Relaxed structures from a DFT study of interstitial C in a stack of amorphous SiO2 between Mo(110) electrodes with 1.8 more O per nm²

They can include metastable forms and reference structures, such as a clean host or a free molecule. Learned potentials proposed many of the starting structures, and made any amorphous part.

A periodic cell (CMo80O88Si42), relaxed in r2SCAN:
211
Lattice="10.3305 0 0 -0.961 10.8722 0 0.6395 -0.0669 28.3016" pbc="T T T"
Mo 0.238 2.546 0.041
Mo 5.281 3.855 0.04
Mo 2.754 4.346 0.031
Mo 5.061 6.468 0.021
Mo -0.269 7.824 0.02
Mo 8.179 0.486 0.069
Mo 2.948 1.767 0.123
Mo 7.986 3.153 0.06
Mo 2.415 7.248 0.057
Mo 7.301 8.59 0.129
Mo 2.067 9.879 0.093
Mo -0.456 10.798 0.066
Mo 7.694 5.872 0.156
Mo 4.371 0.055 2.176
Mo 9.352 1.441 2.223
Mo 6.719 2.152 2.21
Mo 4.124 2.792 2.243
Mo 1.442 3.494 2.229
Mo 9.134 4.162 2.247
Mo 6.488 4.857 2.218
Mo 3.847 5.532 2.188
Mo 1.185 6.206 2.239
Mo 8.895 6.873 2.216
Mo 6.195 7.591 2.189
Mo 3.6 8.235 2.233
Mo 0.958 8.944 2.201
Mo 8.657 9.596 2.182
Mo 5.982 10.326 2.198
Mo 1.676 0.79 2.281
Mo 8.169 0.45 4.43
Mo 7.938 3.164 4.426
Mo 7.672 5.883 4.436
Mo 2.407 7.238 4.448
Mo -0.244 7.913 4.438
Mo 7.427 8.599 4.414
Mo 4.803 9.276 4.439
Mo -0.486 10.639 4.448
Mo 5.532 1.117 4.454
Mo 2.895 1.784 4.465
Mo 0.242 2.489 4.484
Mo 5.288 3.832 4.472
Mo 2.65 4.506 4.46
Mo 0.011 5.202 4.476
Mo 5.026 6.549 4.451
Mo 2.166 9.957 4.472
Mo 6.245 7.599 6.635
Mo 0.957 8.93 6.649
Mo 5.99 10.292 6.644
Mo 4.349 0.088 6.688
Mo 1.68 0.771 6.73
Mo 9.348 1.493 6.675
Mo 6.733 2.159 6.709
Mo 4.097 2.808 6.741
Mo 1.452 3.496 6.693
Mo 9.123 4.22 6.69
Mo 6.491 4.853 6.654
Mo 3.829 5.558 6.686
Mo 1.194 6.216 6.731
Mo 8.863 6.924 6.667
Mo 3.568 8.24 6.723
Mo 8.642 9.619 6.684
Mo 4.803 9.423 8.736
Mo 8.222 0.427 8.831
Mo 2.984 1.654 8.834
Mo -0.01 5.232 8.806
Mo 7.686 5.992 8.836
Mo 5.143 6.557 8.784
Mo -0.548 10.62 8.799
Mo 0.168 2.556 8.891
Mo 7.961 3.318 8.882
Mo 5.237 4.012 8.909
Mo -0.316 7.912 8.864
Mo 2.571 4.407 8.953
Mo 2.566 7.245 9.008
Mo 7.318 8.658 8.959
Mo 1.918 9.685 8.958
Mo 5.87 1.437 9.052
C 4.379 0.136 9.152
O 1.839 2.769 10.008
O 9.728 0.829 10.355
O 9.413 6.366 10.369
O 0.242 9.46 10.378
O 6.356 3.015 10.536
O 4.097 6.915 10.61
Si 4.268 5.297 10.918
O 7.142 8.25 10.871
O 2.691 4.929 11.333
Si 1.535 8.804 11.28
Si 9.903 6.521 11.938
Si 9.772 0.557 11.972
Si 6.488 3.775 12.002
O 0.875 7.49 12
O 8.062 4.308 12.193
O 5.268 4.832 12.166
O 0.23 5.09 12.428
Si 7.636 8.501 12.372
O 8.306 9.982 12.427
O 0.954 0.678 12.479
Si 1.78 4.605 12.631
O 8.977 1.762 12.668
O 8.704 7.293 12.745
O 1.944 3.037 12.98
O 4.005 9.732 12.965
Si 2.394 9.915 13.222
O 6.708 2.781 13.303
Si 8.346 3.084 13.312
O 6.412 8.574 13.442
Si 1.749 1.548 13.577
O 3.075 0.61 13.714
O 2.419 5.44 13.841
Si 5.109 9.285 14.076
O 1.974 8.943 14.487
O 9.198 3.46 14.638
O 5.436 10.662 14.875
O 0.933 1.79 14.977
O 4.398 8.222 15.075
Si 2.417 5.21 15.436
O 5.398 2.302 15.488
Si 2.874 8.213 15.635
Si 0.1 3.033 15.66
O 3.805 4.465 15.806
Si 6.261 0.986 15.926
O 1.118 4.3 15.858
O 2.37 6.718 16.029
O 7.77 1.421 16.289
Si 4.959 3.544 16.436
O 6.312 4.374 16.862
O 2.8 9.111 16.976
O 9.83 2.58 17.117
O 5.577 0.523 17.323
O 5.268 6.722 17.38
Si 8.711 1.472 17.597
O 0.366 9.688 17.734
O 9.392 0.036 17.845
O 4.34 2.893 17.784
Si 6.42 5.628 17.885
O 7.967 6.091 18.121
Si 1.921 9.896 18.063
O 3.157 0.615 18.175
Si 4.567 1.379 18.277
Si 9.408 9.947 18.671
Si 4.491 6.59 18.838
O 2.921 6.162 18.916
O 8.719 8.502 18.892
O 7.834 1.728 18.965
O 0.207 6.552 19.102
Si 8.937 6.923 19.163
O 5.587 5.432 19.317
O 2.277 9.319 19.507
O 4.739 7.986 19.571
O 5.265 1.434 19.732
Si 1.609 6.237 19.907
Si 6.81 1.064 20.069
O 5.909 10.312 20.142
O -0.476 10.654 20.071
O 1.415 4.837 20.694
O 8.406 6.632 20.657
Si 5.23 8.969 20.741
O 1.971 7.327 21.053
Si 2.343 8.905 21.052
O 7.143 1.645 21.534
O 6.388 8.23 21.583
O 3.852 9.233 21.593
Si -0.184 10.488 21.667
Si 7.429 7.016 21.872
O 1.198 9.669 21.886
Si 1.267 4.318 22.212
O 8.81 9.751 22.222
O 10.272 3.38 22.341
O 6.588 5.721 22.284
O 0.996 0.989 22.49
O 2.516 3.337 22.632
Si 7.419 1.537 23.11
O 8.295 7.442 23.175
Si 10.361 2.035 23.264
O 4.88 4.178 23.256
O 1.238 5.56 23.259
O 8.972 1.22 23.394
Si 5.777 5.453 23.637
Si 8.432 8.991 23.603
O 7.219 2.976 23.788
O 6.476 0.456 23.857
Si 3.552 3.516 23.857
O 4.852 6.684 24.083
O 7.092 9.387 24.433
O 9.747 9.234 24.526
O 0.484 2.535 24.746
O 4.373 9.1 24.709
O 3.973 2.236 24.757
Si 1.749 5.648 24.817
O 2.934 4.552 24.932
O 6.78 5.19 24.904
Si 5.672 10.075 24.88
O 2.442 7.134 25.029
Si 4.029 7.573 25.146
Si 7.23 3.676 25.225
O 0.445 5.081 25.672
O 8.654 3.521 25.987
Si 10.374 3.459 26.058
Si 9.822 9.319 26.115
O 6.079 2.991 26.173
Si 4.471 2.376 26.331
O 5.691 10.495 26.455
O 4.572 7.431 26.707
O 9.072 10.624 26.734
O 9.205 7.955 26.782
O 0.979 9.41 26.829
O 2.407 5.623 27.226
Mo 5.433 9.156 28.148
Mo 6.164 0.905 28.231
Mo 0.714 5.18 28.289
